Relaxed point defects in HgAl4P4Se (R3m)

Each is one defect in a periodic cell, named by the atoms that it adds and removes. Nearby atoms may have rearranged, and its site needn't be the most stable one. Unless it was free, the lattice is the bulk crystal's, which may come from another functional.

One interstitial Se atom (Al28Hg7P28Se8, charge -1, atomic moments summing to 0.7 μB), loosely relaxed in r2SCAN+rVV10:
71
Lattice="-7.823 -6.7749 0 1.9558 -10.1624 0 0 -2.2583 16.3913" pbc="T T T"
Hg -4.274 -13.378 0.093
Hg -1.481 -10.348 0.104
Hg -5.588 -10.015 0.148
Hg -1.677 -3.426 0.054
Hg -0.113 -7.389 0.151
Hg -7.434 -6.67 0.16
P -3.922 -6.803 2.428
P -3.948 -13.587 2.503
P -5.864 -10.171 2.549
P -1.98 -10.206 2.526
P -0.04 -6.83 2.515
P -1.964 -3.421 2.492
P -5.87 -16.962 2.562
Al -3.924 -11.337 3.249
Al -0.031 -11.327 3.231
Al -5.854 -7.91 3.249
Al -1.995 -7.943 3.225
Al -3.919 -4.56 3.177
Al -0.019 -4.545 3.19
Al -5.891 -14.708 3.269
P -5.914 -14.697 5.618
P -3.952 -11.308 5.606
P -0.05 -11.3 5.588
P -5.898 -7.897 5.603
P -1.999 -7.905 5.573
P -3.941 -4.513 5.552
P -0.032 -4.539 5.557
Al -3.927 -15.795 6.344
Al -3.936 -9.036 6.317
Al -1.993 -5.651 6.335
Al -0.048 -2.273 6.301
Al -5.909 -12.442 6.353
Al -2 -12.433 6.367
Al -0.06 -9.046 6.355
P -3.963 -9.007 8.644
P -0.104 -2.254 8.639
P -3.954 -15.768 8.69
P -5.951 -12.425 8.698
P -2.056 -12.424 8.732
P -0.099 -9.042 8.709
P -2.02 -5.651 8.696
Al -5.933 -10.122 9.308
Al -5.908 -16.923 9.361
Al -4.015 -13.533 9.546
Al -2.07 -10.16 9.502
Al -3.979 -6.775 9.466
Al -0.072 -6.788 9.489
Al -2.046 -3.398 9.461
P -5.975 -10.091 11.602
P -5.979 -16.923 11.683
P -0.146 -13.582 11.824
P -4.04 -6.775 11.822
P -4.108 -13.532 11.919
P -2.235 -10.175 11.856
P -0.126 -6.799 11.852
Al -0.206 -11.266 12.377
Al -6.025 -7.918 12.511
Al -0.046 -4.491 12.49
Al -2.143 -14.684 12.596
Al -2.087 -7.91 12.613
Al -6.027 -14.758 12.711
Al -4.257 -11.293 12.798
Se -6.425 -11.078 14.375
Se 0.731 -10.547 14.368
Se -2.167 -15.004 14.948
Se -1.757 -7.854 15
Se -5.714 -7.795 14.959
Se -6.115 -14.476 15.146
Se -3.344 -11.377 15.099
Se -1.448 -3.457 15.15
Hg -3.732 -9.006 16.348

One interstitial P atom (Al28Hg7P29Se7, charge +1), loosely relaxed in r2SCAN+rVV10:
71
Lattice="-7.823 -6.7749 0 1.9558 -10.1624 0 0 -2.2583 16.3913" pbc="T T T"
Hg -1.468 -3.296 0.036
Hg 1.684 -10.026 0.072
Hg -0.306 -7.018 0.071
Hg -3.921 -13.408 0.576
P -5.852 -10.201 2.399
P -1.977 -10.202 2.424
P -3.926 -6.779 2.4
P -1.933 -3.395 2.431
P -5.875 -16.937 2.467
P -0.015 -6.798 2.464
P -3.918 -13.557 2.902
Al -5.857 -7.929 3.134
Al -0.01 -11.308 3.193
Al -1.977 -7.929 3.161
Al -3.846 -4.562 3.236
Al 0.016 -4.525 3.183
Al -5.932 -14.724 3.296
Al -3.915 -11.235 3.313
P -0.013 -11.287 5.55
P -5.87 -7.9 5.506
P -1.976 -7.905 5.528
P 0.012 -4.516 5.538
P -5.91 -14.693 5.631
P -3.919 -11.247 5.644
P -3.881 -4.519 5.584
Al -3.905 -15.81 6.298
Al -5.87 -12.418 6.332
Al -1.952 -12.414 6.33
Al -3.92 -8.994 6.344
Al -0.041 -9.043 6.34
Al -1.932 -5.652 6.305
Al 0.007 -2.252 6.277
P 0.022 -2.239 8.631
P -3.905 -15.793 8.663
P -5.871 -12.419 8.682
P -1.95 -12.4 8.688
P -3.911 -9.002 8.693
P -0.031 -9.017 8.692
P -1.95 -5.623 8.652
Al -5.873 -16.921 9.375
Al -3.901 -13.534 9.427
Al -5.857 -10.162 9.396
Al -3.894 -6.749 9.415
Al -0.016 -6.749 9.42
Al -1.923 -3.361 9.382
Al -1.966 -10.147 9.455
P -5.867 -16.903 11.736
P -1.908 -3.337 11.738
P -3.901 -13.524 11.804
P -5.849 -10.175 11.752
P -1.954 -10.137 11.829
P -3.89 -6.744 11.776
P -0.038 -6.723 11.776
Al -5.901 -14.632 12.438
Al -5.857 -7.908 12.381
Al -1.893 -14.626 12.457
Al 0.025 -11.262 12.504
Al 0.011 -4.48 12.541
Al -3.896 -11.28 12.562
Al -1.95 -7.883 12.565
P -3.895 -15.77 14.622
Se -6.271 -14.829 14.787
Se -1.556 -14.788 14.812
Se -5.979 -7.952 14.778
Se -0.167 -11.392 14.903
Se 0.285 -4.329 14.931
Se -3.918 -11.318 14.968
Se -2 -7.819 14.973
Hg -5.785 -12.74 16.343
Hg -2.123 -12.713 16.381
Hg -3.927 -8.987 16.351

One interstitial P atom (Al28Hg7P29Se7, charge +3), loosely relaxed in r2SCAN+rVV10:
71
Lattice="-7.823 -6.7749 0 1.9558 -10.1624 0 0 -2.2583 16.3913" pbc="T T T"
Hg -5.851 -10.21 0.049
Hg -4.596 -13.269 0.182
Hg -1.771 -10.304 0.189
Hg 1.892 -9.939 0.176
Hg -3.839 -7.503 0.205
Hg -0.23 -7.031 0.171
Hg -1.329 -2.95 0.201
P -3.958 -13.537 2.488
P -5.869 -10.159 2.479
P -3.898 -6.806 2.502
P -1.935 -3.347 2.493
P -5.845 -16.908 2.571
P -1.951 -10.193 2.583
P -0.039 -6.766 2.556
Al -3.915 -4.508 3.09
Al -5.888 -14.658 3.302
Al -3.936 -11.296 3.271
Al 0.026 -11.282 3.316
Al -5.851 -7.919 3.265
Al -1.957 -7.923 3.311
Al 0.007 -4.494 3.254
P -3.916 -4.506 5.476
P -5.876 -14.667 5.631
P -3.919 -11.289 5.609
P 0.008 -11.285 5.645
P -5.865 -7.904 5.605
P -1.959 -7.906 5.64
P 0.001 -4.507 5.595
Al -3.894 -15.797 6.311
Al -1.956 -12.435 6.328
Al -1.968 -5.625 6.31
Al -5.869 -12.411 6.359
Al -3.912 -9.038 6.36
Al 0.004 -9.029 6.383
Al 0.012 -2.258 6.366
P -3.905 -15.799 8.678
P -5.866 -12.41 8.712
P -1.958 -12.423 8.696
P -3.905 -9.034 8.714
P 0.005 -9.022 8.737
P -1.959 -5.624 8.674
P 0.007 -2.255 8.725
Al -5.85 -16.932 9.433
Al -3.91 -13.551 9.422
Al -5.855 -10.16 9.439
Al -1.946 -10.165 9.434
Al -3.901 -6.767 9.385
Al -0.003 -6.754 9.42
Al -1.956 -3.381 9.432
P -5.852 -16.937 11.829
P -3.915 -13.545 11.81
P -5.86 -10.161 11.823
P -1.944 -10.151 11.828
P -3.9 -6.769 11.762
P 0.005 -6.757 11.802
P -1.964 -3.383 11.825
Al -5.864 -14.677 12.507
Al -1.963 -14.695 12.457
Al -3.895 -11.284 12.496
Al 0.013 -11.288 12.51
Al -5.83 -7.895 12.461
Al -1.952 -7.881 12.467
Al -0.002 -4.51 12.502
Se -2.113 -14.856 14.914
Se -6.282 -14.665 14.902
Se -3.772 -11.616 14.899
Se -5.654 -7.903 14.92
Se -1.989 -7.683 14.922
Se 0.252 -4.223 14.897
Se -0.026 -11.351 14.958
P -3.897 -6.777 15.77

One interstitial P atom (Al28Hg7P29Se7, charge -1), loosely relaxed in r2SCAN+rVV10:
71
Lattice="-7.823 -6.7749 0 1.9558 -10.1624 0 0 -2.2583 16.3913" pbc="T T T"
Hg -1.789 -10.249 -0.001
Hg -1.885 -3.269 0.013
Hg -0.071 -0.071 0.032
Hg -4.152 -13.726 0.14
Hg -5.669 -10.103 0.086
Hg 0.012 -6.687 0.094
P -1.959 -10.195 2.446
P -3.902 -6.782 2.408
P -5.878 -16.951 2.476
P -3.955 -13.585 2.544
P -5.858 -10.174 2.5
P -0.012 -6.773 2.517
P -1.965 -3.395 2.462
Al -3.913 -11.306 3.204
Al -0.007 -11.307 3.209
Al -5.845 -7.899 3.159
Al -1.967 -7.939 3.17
Al -3.914 -4.543 3.183
Al -0.007 -4.519 3.205
Al -5.897 -14.709 3.254
P -1.968 -7.954 5.539
P -5.826 -7.89 5.515
P -5.895 -14.706 5.615
P -3.943 -11.309 5.564
P -0.012 -11.309 5.572
P -3.924 -4.539 5.556
P -0.014 -4.524 5.567
Al 0.051 -2.239 6.243
Al -3.918 -15.827 6.347
Al -1.987 -12.436 6.299
Al -3.917 -9.06 6.349
Al -1.967 -5.701 6.282
Al -5.889 -12.438 6.352
Al -0.017 -9.065 6.363
P -2.035 -12.442 8.647
P -2.002 -5.734 8.629
P 0.051 -2.247 8.559
P -3.946 -15.846 8.713
P -5.903 -12.446 8.72
P -3.932 -9.078 8.719
P -0.024 -9.065 8.727
Al -1.979 -3.431 9.101
Al -5.9 -16.993 9.514
Al -3.946 -13.596 9.481
Al -5.904 -10.193 9.513
Al -1.96 -10.205 9.491
Al -3.95 -6.816 9.471
Al -0.033 -6.794 9.483
P -1.213 -2.974 11.147
P -3.941 -6.852 11.839
P -0.06 -6.746 11.846
P -5.852 -16.884 11.895
P -3.963 -13.561 11.85
P -5.812 -10.228 11.896
P -1.895 -10.219 11.852
Al -5.916 -14.639 12.613
Al 0.059 -11.367 12.608
Al -3.837 -11.311 12.622
Al -5.891 -7.96 12.59
Al -1.956 -7.947 12.599
Al -0.044 -4.481 12.613
Al -2.22 -14.862 12.781
P -0.283 -13.717 13.013
Se -5.863 -14.617 14.993
Se -3.757 -11.289 14.992
Se -5.891 -7.968 14.974
Se -1.921 -7.831 14.968
Se 0.053 -11.131 15.073
Se 0.18 -4.585 15.066
Se -2.17 -14.857 15.202
Hg -3.854 -8.983 16.355

One interstitial P atom (Al28Hg7P29Se7, charge -3), relaxed in r2SCAN+rVV10:
71
Lattice="-7.823 -6.7749 0 1.9558 -10.1624 0 0 -2.2583 16.3913" pbc="T T T"
Hg -1.985 -3.403 0.736
P -5.874 -16.94 2.406
P -3.906 -13.545 2.381
P -5.857 -10.168 2.381
P -1.921 -10.147 2.386
P -3.937 -6.756 2.37
P -0.007 -6.75 2.394
Al -5.87 -14.667 3.143
Al -3.873 -11.281 3.113
Al -5.871 -7.921 3.135
Al -1.974 -7.873 3.112
Al 0.016 -11.128 3.412
Al -4.058 -4.591 3.378
Al 0.153 -4.585 3.397
P -1.958 -3.393 3.497
P -5.876 -14.634 5.515
P -3.712 -11.264 5.47
P -5.93 -8.082 5.49
P -2.083 -7.774 5.477
P 0.11 -10.806 5.697
P 0.419 -4.761 5.695
P -4.403 -4.7 5.663
P -1.95 -3.429 5.686
Al -3.917 -9.043 6.244
Al -4.213 -16.07 6.302
Al -5.48 -12.507 6.325
Al -1.814 -12.377 6.264
Al -0.072 -8.659 6.314
Al -2.149 -5.598 6.29
Al -0.015 -2.388 6.278
P -3.915 -9.038 8.623
P -3.986 -15.871 8.681
P -5.785 -12.444 8.688
P -1.955 -12.413 8.654
P -0.026 -8.953 8.688
P -1.987 -5.655 8.667
P 0.007 -2.271 8.668
Al -5.926 -16.953 9.438
Al -3.874 -13.597 9.427
Al -5.854 -10.178 9.402
Al -1.951 -10.155 9.396
Al -3.943 -6.788 9.403
Al 0.018 -6.725 9.424
Al -1.957 -3.387 9.389
P -5.896 -16.946 11.81
P -3.905 -13.565 11.802
P -5.852 -10.157 11.783
P -1.964 -10.175 11.774
P -3.925 -6.79 11.779
P 0.002 -6.752 11.795
P -1.961 -3.388 11.779
Al -1.952 -7.926 12.544
Al -5.871 -14.68 12.563
Al -1.959 -14.688 12.559
Al -3.907 -11.302 12.566
Al -0.016 -11.307 12.572
Al -5.875 -7.905 12.563
Al 0.02 -4.492 12.561
Se -1.802 -14.807 14.903
Se -5.816 -14.647 14.935
Se -3.868 -11.284 14.944
Se -0.011 -11.226 14.941
Se -5.942 -7.953 14.932
Se -1.956 -7.711 14.886
Se -0.176 -4.626 14.905
Hg -3.815 -15.799 16.323
Hg -1.901 -12.597 16.324
Hg -5.954 -12.292 16.322
Hg -3.814 -8.934 16.304
Hg -0.079 -8.891 16.334
Hg -0.084 -2.433 16.354

One interstitial P atom (Al28Hg7P29Se7, charge +2, atomic moments summing to 0.6 μB), loosely relaxed in r2SCAN+rVV10:
71
Lattice="-7.823 -6.7749 0 1.9558 -10.1624 0 0 -2.2583 16.3913" pbc="T T T"
Hg -5.863 -16.784 0.143
Hg -4.339 -13.288 0.127
Hg -5.881 -10.294 0.065
Hg -0.113 -7.138 0.143
Hg -1.454 -3.023 0.14
Hg -1.962 -10.224 0.18
Hg -3.869 -7.32 0.153
P -3.945 -13.521 2.506
P -5.868 -10.153 2.488
P -3.904 -6.784 2.504
P -0.022 -6.774 2.53
P -1.937 -3.349 2.484
P -5.857 -16.913 2.553
P -1.959 -10.167 2.582
Al -3.913 -4.493 3.124
Al 0.004 -4.501 3.231
Al -5.879 -14.66 3.279
Al -3.931 -11.283 3.278
Al 0.019 -11.28 3.284
Al -5.858 -7.905 3.251
Al -1.955 -7.903 3.294
P -3.916 -4.505 5.512
P -5.872 -14.667 5.621
P -3.924 -11.285 5.62
P 0.001 -11.284 5.625
P -5.867 -7.903 5.6
P -1.962 -7.898 5.632
P -0.002 -4.511 5.585
Al -3.898 -15.799 6.327
Al -1.959 -12.428 6.337
Al -1.966 -5.626 6.326
Al -5.873 -12.413 6.364
Al -3.913 -9.03 6.365
Al 0.003 -9.027 6.369
Al 0.006 -2.258 6.353
P -3.904 -15.8 8.695
P -5.872 -12.408 8.718
P -1.962 -12.419 8.702
P -3.912 -9.024 8.72
P -0.004 -9.023 8.722
P -1.966 -5.626 8.689
P -0.001 -2.249 8.711
Al -5.862 -16.927 9.439
Al -3.915 -13.549 9.443
Al -5.865 -10.152 9.445
Al -1.953 -10.16 9.447
Al -3.903 -6.765 9.441
Al -0.007 -6.758 9.433
Al -1.955 -3.378 9.44
P -5.872 -16.925 11.819
P -3.917 -13.537 11.825
P -5.873 -10.153 11.817
P -1.948 -10.149 11.829
P -3.902 -6.767 11.821
P 0.004 -6.759 11.804
P -1.959 -3.374 11.816
Al -5.865 -14.67 12.534
Al -1.955 -14.67 12.497
Al -3.905 -11.27 12.509
Al 0.004 -11.283 12.543
Al -5.864 -7.891 12.491
Al -1.936 -7.892 12.528
Al -0.008 -4.514 12.523
Se -6.167 -14.739 14.93
Se -1.949 -14.708 14.936
Se -3.882 -11.501 14.911
Se -5.843 -7.868 14.922
Se -1.831 -7.825 14.948
Se 0.235 -4.332 14.909
Se -0.05 -11.466 14.955
P -3.875 -6.794 15.547

One interstitial Hg atom (Al28Hg8P28Se7, charge +2), loosely relaxed in r2SCAN+rVV10:
71
Lattice="-7.823 -6.7749 0 1.9558 -10.1624 0 0 -2.2583 16.3913" pbc="T T T"
Hg -2.213 -10.071 0.013
Hg -3.906 -7.013 0.034
Hg 0.153 -6.956 0.038
Hg -3.827 -13.972 0.209
Hg -5.832 -10.732 0.172
Hg -1.949 -4.19 0.353
P -5.865 -16.917 2.41
P -1.976 -10.145 2.422
P -3.909 -6.758 2.448
P -5.882 -10.155 2.498
P 0.004 -6.772 2.46
P -3.907 -13.535 2.552
P -1.962 -3.389 2.585
Al -0.002 -11.235 3.144
Al -5.874 -14.683 3.224
Al -3.906 -11.256 3.224
Al -5.871 -7.873 3.172
Al -1.956 -7.896 3.189
Al -3.926 -4.531 3.287
Al 0.022 -4.534 3.268
P -0.01 -11.268 5.509
P -5.872 -7.883 5.53
P -1.956 -7.878 5.54
P -5.879 -14.666 5.569
P -3.908 -11.271 5.566
P -3.921 -4.509 5.62
P -0.003 -4.501 5.597
Al -3.927 -15.801 6.33
Al -5.863 -12.404 6.309
Al -1.947 -12.392 6.316
Al -3.904 -9.005 6.29
Al -0.01 -9.018 6.306
Al -1.952 -5.636 6.334
Al -0.006 -2.223 6.291
P -3.901 -8.974 8.644
P -3.928 -15.77 8.687
P -5.886 -12.366 8.655
P -1.952 -12.37 8.679
P -0.012 -8.994 8.667
P -1.958 -5.604 8.688
P -0.012 -2.203 8.655
Al -5.883 -16.893 9.423
Al -3.93 -13.491 9.366
Al -5.855 -10.095 9.351
Al -1.959 -10.112 9.423
Al -3.913 -6.729 9.407
Al 0.001 -6.738 9.406
Al -1.95 -3.344 9.409
P -3.98 -13.432 11.722
P -5.824 -10.029 11.708
P -5.892 -16.854 11.802
P 0 -13.481 11.804
P -1.95 -10.073 11.809
P -3.92 -6.685 11.781
P -0.004 -6.685 11.782
Al -2.052 -14.576 12.407
Al 0.101 -4.419 12.428
Al -5.888 -14.593 12.518
Al -3.91 -11.192 12.504
Al -0.004 -11.217 12.548
Al -5.877 -7.795 12.489
Al -1.957 -7.797 12.487
Se -2.407 -14.631 14.811
Se -7.323 -11.296 14.83
Hg -1.933 -4.382 14.802
Se -5.757 -14.9 14.91
Se -4.136 -11.37 14.897
Se -1.886 -8.111 14.895
Se -5.76 -7.952 14.892
Se -0.073 -11.436 14.954
Hg -7.706 -8.966 16.376

One interstitial Al atom (Al29Hg7P28Se7, charge +3), relaxed in r2SCAN+rVV10:
71
Lattice="-7.823 -6.7749 0 1.9558 -10.1624 0 0 -2.2583 16.3913" pbc="T T T"
Hg -4.235 -13.341 0.135
Hg -5.872 -10.283 0.126
Hg -3.958 -7.124 0.121
Hg -1.609 -3.227 0.119
Hg 1.767 -10.273 0.194
Hg -1.998 -9.943 0.202
Hg 0.1 -7.112 0.194
P -3.917 -13.535 2.515
P -5.868 -10.154 2.529
P -3.906 -6.772 2.506
P -1.956 -3.372 2.499
P -5.854 -16.915 2.574
P -1.951 -10.163 2.582
P -0.012 -6.766 2.565
Al -3.908 -4.511 3.202
Al -5.863 -14.654 3.293
Al -3.921 -11.286 3.28
Al 0.02 -11.292 3.283
Al -5.847 -7.902 3.267
Al -1.961 -7.901 3.298
Al -0.001 -4.494 3.259
P -5.859 -14.67 5.634
P -3.914 -11.283 5.625
P 0 -11.287 5.624
P -5.861 -7.897 5.616
P -1.962 -7.891 5.639
P -3.909 -4.507 5.567
P -0.004 -4.51 5.61
Al -3.891 -15.802 6.354
Al -5.867 -12.411 6.362
Al -1.954 -12.422 6.351
Al -3.909 -9.027 6.374
Al 0.005 -9.027 6.36
Al -1.961 -5.631 6.356
Al 0.008 -2.253 6.357
P -3.902 -15.799 8.731
P -5.867 -12.409 8.718
P -1.953 -12.415 8.714
P -3.908 -9.027 8.746
P 0.004 -9.023 8.72
P -1.957 -5.63 8.733
P 0.005 -2.248 8.717
Al -5.864 -16.932 9.44
Al -3.907 -13.534 9.441
Al -5.868 -10.16 9.447
Al -1.938 -10.162 9.443
Al -3.902 -6.768 9.412
Al 0.011 -6.767 9.439
Al -1.948 -3.368 9.445
P -5.878 -16.91 11.821
P -3.923 -13.522 11.821
P -5.861 -10.18 11.822
P -1.942 -10.172 11.825
P 0.034 -6.753 11.817
P -1.93 -3.36 11.823
P -3.901 -6.763 11.921
Al -1.948 -14.561 12.526
Al -5.946 -7.951 12.511
Al -1.846 -7.943 12.522
Al -5.846 -14.668 12.561
Al -3.893 -11.276 12.553
Al 0.016 -11.277 12.55
Al 0.002 -4.509 12.551
Al -3.91 -6.776 14.383
Se -5.876 -7.891 14.949
Se -6.072 -14.703 14.96
Se -1.963 -14.68 14.957
Se -3.92 -11.443 14.957
Se -0.025 -11.395 14.968
Se -1.943 -7.901 14.96
Se 0.148 -4.426 14.951

Se in place of one Hg atom (Al28Hg6P28Se8, charge +2), loosely relaxed in r2SCAN+rVV10:
70
Lattice="-7.823 -6.7749 0 1.9558 -10.1624 0 0 -2.2583 16.3913" pbc="T T T"
Hg -4.155 -13.414 0.122
Hg -2.076 -10.387 0.108
Hg -5.625 -10.055 0.078
Hg -3.675 -6.713 0.102
Hg -0.007 -6.74 0.06
Hg -2.193 -3.32 0.137
P -5.859 -16.959 2.345
P -3.919 -13.567 2.513
P -5.857 -10.173 2.484
P -1.955 -10.186 2.508
P -3.912 -6.78 2.498
P 0.006 -6.807 2.476
P -1.947 -3.391 2.522
Al -5.865 -14.742 3.197
Al 0.043 -11.28 3.206
Al -5.893 -7.904 3.185
Al -1.953 -7.917 3.217
Al -3.902 -4.527 3.234
Al 0.017 -4.547 3.197
Al -3.91 -11.306 3.253
P -5.874 -14.694 5.563
P -3.917 -11.295 5.6
P 0.008 -11.288 5.57
P -5.869 -7.899 5.553
P -1.955 -7.912 5.575
P -3.917 -4.519 5.587
P 0.001 -4.522 5.561
Al -3.915 -15.815 6.331
Al -5.871 -12.436 6.324
Al -1.947 -12.422 6.329
Al -3.913 -9.032 6.326
Al 0.004 -9.039 6.336
Al -1.951 -5.654 6.326
Al 0.01 -2.262 6.317
P -3.918 -15.812 8.7
P -5.869 -12.433 8.693
P -1.951 -12.421 8.698
P -3.914 -9.037 8.697
P 0.003 -9.033 8.704
P -1.958 -5.652 8.698
P 0 -2.265 8.69
Al -5.866 -16.946 9.435
Al -3.905 -13.553 9.436
Al -5.864 -10.175 9.422
Al -1.95 -10.164 9.434
Al -3.914 -6.782 9.433
Al 0.004 -6.776 9.441
Al -1.952 -3.395 9.429
P -5.872 -16.936 11.827
P -3.908 -13.551 11.821
P -5.858 -10.179 11.814
P -1.963 -10.157 11.823
P -3.916 -6.783 11.824
P 0.003 -6.777 11.831
P -1.962 -3.399 11.819
Al -1.958 -14.687 12.542
Al 0 -11.3 12.495
Al -5.877 -7.924 12.486
Al 0.006 -4.509 12.502
Al -5.852 -14.679 12.556
Al -3.898 -11.304 12.557
Al -1.956 -7.906 12.552
Se -2.083 -14.778 14.944
Se -0.133 -11.323 14.935
Se -5.945 -14.576 14.958
Se -3.791 -11.187 14.96
Se -5.817 -7.892 14.952
Se -1.892 -7.783 14.952
Se -0.015 -4.547 14.977
Se -7.788 -9.025 15.822

Se in place of one Hg atom (Al28Hg6P28Se8, charge +1, atomic moments summing to 0.6 μB), relaxed in r2SCAN+rVV10:
70
Lattice="-7.823 -6.7749 0 1.9558 -10.1624 0 0 -2.2583 16.3913" pbc="T T T"
Hg -4.135 -13.526 0.124
Hg -2.117 -10.346 0.131
Hg -5.689 -10.053 0.082
Hg 0.027 -6.806 0.069
Hg -3.584 -6.669 0.111
Hg -2.22 -3.243 0.157
P -5.875 -16.949 2.322
P -3.93 -13.576 2.529
P -5.863 -10.162 2.495
P -1.957 -10.191 2.533
P -3.915 -6.783 2.504
P 0.005 -6.811 2.493
P -1.952 -3.382 2.538
Al -5.872 -14.785 3.207
Al 0.078 -11.257 3.213
Al -5.94 -7.873 3.172
Al -1.959 -7.917 3.228
Al -3.906 -4.528 3.238
Al 0.016 -4.546 3.194
Al -3.918 -11.309 3.25
P -5.878 -14.687 5.578
P -3.92 -11.297 5.604
P 0 -11.291 5.583
P -5.871 -7.896 5.553
P -1.954 -7.91 5.591
P -3.924 -4.52 5.598
P 0.001 -4.516 5.566
Al -3.925 -15.815 6.341
Al -5.873 -12.433 6.333
Al -1.949 -12.422 6.338
Al -3.921 -9.03 6.323
Al 0.007 -9.044 6.344
Al -1.951 -5.646 6.325
Al 0.009 -2.254 6.325
P -3.92 -15.81 8.712
P -5.868 -12.425 8.7
P -1.957 -12.422 8.707
P -3.921 -9.03 8.691
P 0.001 -9.045 8.709
P -1.95 -5.645 8.692
P 0.004 -2.261 8.699
Al -5.863 -10.17 9.446
Al -1.964 -10.16 9.439
Al -3.903 -6.773 9.43
Al 0.007 -6.787 9.433
Al -1.95 -3.39 9.441
Al -5.865 -16.947 9.466
Al -3.91 -13.552 9.455
P -3.91 -13.553 11.836
P -5.864 -10.172 11.829
P -1.98 -10.156 11.813
P -3.893 -6.767 11.803
P 0.01 -6.801 11.803
P -1.954 -3.39 11.822
P -5.868 -16.949 11.854
Al -0.025 -11.288 12.523
Al -5.837 -7.904 12.515
Al 0.004 -4.543 12.503
Al -5.853 -14.691 12.577
Al -1.946 -14.68 12.554
Al -3.908 -11.302 12.58
Al -1.951 -7.907 12.559
Se -0.235 -11.306 14.928
Se -5.654 -7.883 14.928
Se -0.051 -4.668 14.929
Se -2.098 -14.739 14.952
Se -5.907 -14.614 14.977
Se -3.847 -11.174 14.979
Se -1.822 -7.732 14.95
Se -7.772 -9.036 15.381

P in place of one Hg atom (Al28Hg6P29Se7, charge +3), loosely relaxed in r2SCAN+rVV10:
70
Lattice="-7.823 -6.7749 0 1.9558 -10.1624 0 0 -2.2583 16.3913" pbc="T T T"
Hg -4.041 -13.384 0.087
Hg -2.083 -10.382 0.086
Hg -5.604 -10.147 0.065
Hg -3.702 -6.809 0.107
Hg 0.005 -6.63 0.082
Hg -2.119 -3.455 0.103
P -5.871 -16.941 1.952
P -3.903 -13.543 2.485
P -5.872 -10.192 2.464
P -1.987 -10.159 2.481
P -3.91 -6.759 2.493
P -0.026 -6.783 2.479
P -1.953 -3.398 2.492
Al -5.869 -14.678 3.087
Al -0.011 -11.286 3.086
Al -5.865 -7.924 3.081
Al -1.969 -7.909 3.238
Al -3.907 -4.51 3.24
Al 0 -4.533 3.223
Al -3.919 -11.296 3.259
P -5.878 -14.725 5.473
P 0.04 -11.259 5.474
P -5.91 -7.882 5.47
P -3.92 -11.292 5.597
P -1.967 -7.904 5.588
P -3.914 -4.508 5.587
P -0.008 -4.525 5.575
Al -3.92 -15.812 6.304
Al -5.873 -12.455 6.296
Al -1.924 -12.398 6.295
Al -3.94 -9.021 6.307
Al 0.003 -9.032 6.322
Al 0.002 -2.256 6.3
Al -1.962 -5.649 6.352
P -3.923 -15.813 8.682
P -5.873 -12.438 8.677
P -1.937 -12.407 8.677
P -3.922 -9.032 8.695
P 0.005 -9.018 8.707
P -1.974 -5.65 8.733
P -0.002 -2.255 8.682
Al -5.868 -16.942 9.441
Al -3.899 -13.549 9.41
Al -5.87 -10.175 9.417
Al -1.94 -10.161 9.443
Al -1.949 -3.383 9.442
Al -3.938 -6.788 9.462
Al 0 -6.758 9.466
P -3.905 -13.548 11.802
P -5.858 -10.179 11.834
P -5.871 -16.927 11.853
P -1.924 -10.171 11.862
P -3.953 -6.804 11.88
P -0.006 -6.741 11.882
P -1.966 -3.394 11.854
Al -5.854 -14.657 12.549
Al -1.975 -14.693 12.55
Al -3.885 -11.307 12.547
Al 0.04 -11.316 12.564
Al -5.916 -7.944 12.555
Al -1.958 -7.906 12.551
Al 0.005 -4.469 12.563
Se -2.009 -14.779 14.947
Se -5.921 -14.606 14.95
Se -3.787 -11.23 14.949
Se -1.931 -7.87 14.95
Se 0.106 -11.396 15.165
Se -6.016 -8.005 15.172
Se 0.011 -4.361 15.171
P -0.005 -2.267 15.989

P in place of one Hg atom (Al28Hg6P29Se7, charge +1), loosely relaxed in r2SCAN+rVV10:
70
Lattice="-7.823 -6.7749 0 1.9558 -10.1624 0 0 -2.2583 16.3913" pbc="T T T"
Hg -4.089 -13.495 0.089
Hg -2.009 -10.335 0.09
Hg -5.686 -10.062 0.08
Hg 0.006 -6.788 0.062
Hg -3.806 -6.727 0.096
Hg -2.034 -3.337 0.098
P -5.857 -16.965 2.368
P -3.93 -13.575 2.503
P -5.861 -10.159 2.496
P -1.937 -10.191 2.504
P -3.93 -6.783 2.507
P 0.011 -6.818 2.486
P -1.941 -3.381 2.509
Al -5.863 -14.794 3.211
Al -3.907 -11.308 3.224
Al 0.088 -11.263 3.224
Al -5.935 -7.879 3.218
Al -1.96 -7.921 3.204
Al -3.902 -4.519 3.213
Al 0.014 -4.549 3.192
P -5.871 -14.68 5.577
P -3.917 -11.297 5.585
P -0.008 -11.295 5.589
P -5.863 -7.907 5.585
P -1.954 -7.912 5.571
P -3.919 -4.515 5.578
P 0.001 -4.519 5.564
Al -3.915 -15.813 6.331
Al -5.87 -12.431 6.329
Al -1.955 -12.422 6.336
Al -3.908 -9.037 6.328
Al 0.008 -9.038 6.333
Al -1.953 -5.652 6.313
Al 0.003 -2.258 6.327
P -3.907 -15.804 8.702
P -5.872 -12.428 8.7
P -1.964 -12.419 8.706
P -3.909 -9.033 8.697
P -0.007 -9.028 8.703
P -1.958 -5.653 8.686
P -0.003 -2.263 8.701
Al -5.865 -16.932 9.423
Al -5.859 -10.17 9.424
Al -1.955 -10.16 9.45
Al -3.908 -6.779 9.446
Al -1.961 -3.398 9.422
Al -3.912 -13.55 9.456
Al -0.002 -6.774 9.455
P -5.873 -16.917 11.801
P -3.916 -13.546 11.838
P -5.859 -10.172 11.802
P -1.962 -10.153 11.833
P -3.918 -6.777 11.834
P -0.009 -6.766 11.843
P -1.976 -3.396 11.8
Al 0.009 -11.297 12.476
Al -5.888 -7.915 12.484
Al -0.002 -4.49 12.501
Al -5.867 -14.669 12.577
Al -1.965 -14.683 12.572
Al -3.902 -11.295 12.575
Al -1.96 -7.9 12.583
Se 0.019 -11.367 14.895
Se -5.956 -7.95 14.916
Se 0.014 -4.405 14.94
Se -2.033 -14.775 14.967
Se -5.937 -14.586 14.973
Se -3.797 -11.218 14.973
Se -1.927 -7.846 14.983
P -0.013 -2.236 15.743
